Relaxed crystal structures

InPSe2S2 (C2), relaxed in r2SCAN+rVV10:
{"group": "I2", "cell": {"a": 5.865, "b": 9.265, "c": 5.729, "beta": 90.9}, "sites": [["In", "2a", 0, 0, 0], ["P", "2b", 0, 0.2453, 0.5], ["S", "4c", 0.2303, 0.1308, 0.3087], ["Se", "4c", 0.6995, 0.8735, 0.2569]]}

GaPSe2S2 (C2), relaxed in r2SCAN+rVV10:
{"group": "I2", "cell": {"a": 5.71, "b": 9.078, "c": 5.547, "beta": 90.39}, "sites": [["Ga", "2a", 0, 0, 0], ["P", "2b", 0, 0.2433, 0.5], ["S", "4c", 0.2223, 0.1262, 0.2821], ["Se", "4c", 0.7233, 0.8724, 0.2494]]}

InPSe2S2 (P1), relaxed in r2SCAN+rVV10:
{"group": "P1", "cell": {"a": 5.795, "b": 6.105, "c": 5.798, "alpha": 117.62, "beta": 89.81, "gamma": 62.84}, "sites": [["In", "1a", 0.988, 0, 0], ["P", "1a", 0.2352, 0.4999, 0.2345], ["Se", "1a", 0.5513, 0.254, 0.3743], ["Se", "1a", 0.8602, 0.7507, 0.5618], ["S", "1a", 0.1586, 0.2609, 0.8902], ["S", "1a", 0.3555, 0.7337, 0.1604]]}

TlPS4 (I-4), relaxed in r2SCAN+rVV10:
{"group": "I-4", "cell": {"a": 5.684, "c": 9.161}, "sites": [["Tl", "2a", 0, 0, 0], ["P", "2d", 0, 0.5, 0.75], ["S", "8g", 0.3157, 0.2441, 0.1325]]}

TlIn2P3S12 (C2), relaxed in r2SCAN+rVV10:
{"group": "I2", "cell": {"a": 5.665, "b": 9.068, "c": 16.992, "beta": 90}, "sites": [["Tl", "2a", 0, -0.0001, 0], ["In", "4c", 0.0008, -0.0005, 0.3334], ["P", "4c", 0.0022, 0.2517, 0.1679], ["P", "2b", 0, 0.2457, 0.5], ["S", "4c", 0.2456, 0.1355, 0.1044], ["S", "4c", 0.6859, 0.8642, 0.0813], ["S", "4c", 0.2407, 0.1265, 0.4362], ["S", "4c", 0.7637, 0.1304, 0.2313], ["S", "4c", 0.6918, 0.87, 0.4119], ["S", "4c", 0.3057, 0.8714, 0.2524]]}

SbPS4 (C2), relaxed in r2SCAN+rVV10:
{"group": "I2", "cell": {"a": 7.303, "b": 7.003, "c": 5.662, "beta": 92.05}, "sites": [["Sb", "2a", 0, 0, 0], ["P", "2b", 0, 0.3838, 0.5], ["S", "4c", 0.1652, 0.2256, 0.2822], ["S", "4c", 0.6725, 1.0399, 0.2114]]}

Si2P2S (Cmc21), relaxed in r2SCAN+rVV10:
{"group": "Cmc2_1", "cell": {"a": 10.66, "b": 6.311, "c": 5.936}, "sites": [["Si", "8b", 0.1658, 0.1628, 0], ["P", "8b", 0.1595, 0.1748, 0.3811], ["S", "4a", 0, 0.3187, 0.8754]]}

LiHgPS4 (I-4), relaxed in r2SCAN+rVV10:
{"group": "I-4", "cell": {"a": 5.449, "c": 10.004}, "sites": [["Hg", "2a", 0, 0, 0], ["Li", "2c", 0, 0.5, 0.25], ["P", "2d", 0, 0.5, 0.75], ["S", "8g", 0.3193, 0.2468, 0.1301]]}

InPSe2S2 (C2/m), relaxed in r2SCAN+rVV10:
{"group": "C2/m", "cell": {"a": 11.466, "b": 8.137, "c": 6.345, "beta": 92.14}, "sites": [["In", "4g", 0, 0.254, 0], ["P", "4i", 0.2956, 0, 0.168], ["S", "4i", 0.1153, 0, 0.2017], ["S", "4i", 0.3544, 0, 0.8641], ["Se", "8j", 0.3639, 0.2246, 0.3234]]}

InPSe2S2 (P-1), relaxed in r2SCAN+rVV10:
{"group": "P-1", "cell": {"a": 7.009, "b": 6.983, "c": 6.4, "alpha": 93.95, "beta": 89.96, "gamma": 108.6}, "sites": [["In", "2i", 0.2487, 0.2597, 0.0169], ["P", "2i", 0.2922, 0.6999, 0.8291], ["Se", "2i", 0.1097, 0.3972, 0.6962], ["Se", "2i", 0.4274, 0.1775, 0.3447], ["S", "2i", 0.116, 0.8874, 0.7981], ["S", "2i", 0.375, 0.6693, 0.1312]]}

InPSe2S2 (P-4), relaxed in r2SCAN+rVV10:
{"group": "P-4", "cell": {"a": 5.802, "c": 9.227}, "sites": [["In", "1a", 0, 0, 0], ["In", "1d", 0.5, 0.5, 0.5], ["P", "2g", 0, 0.5, 0.7628], ["S", "4h", 0.309, 0.2326, 0.1211], ["Se", "4h", 0.8002, 0.7543, 0.6359]]}
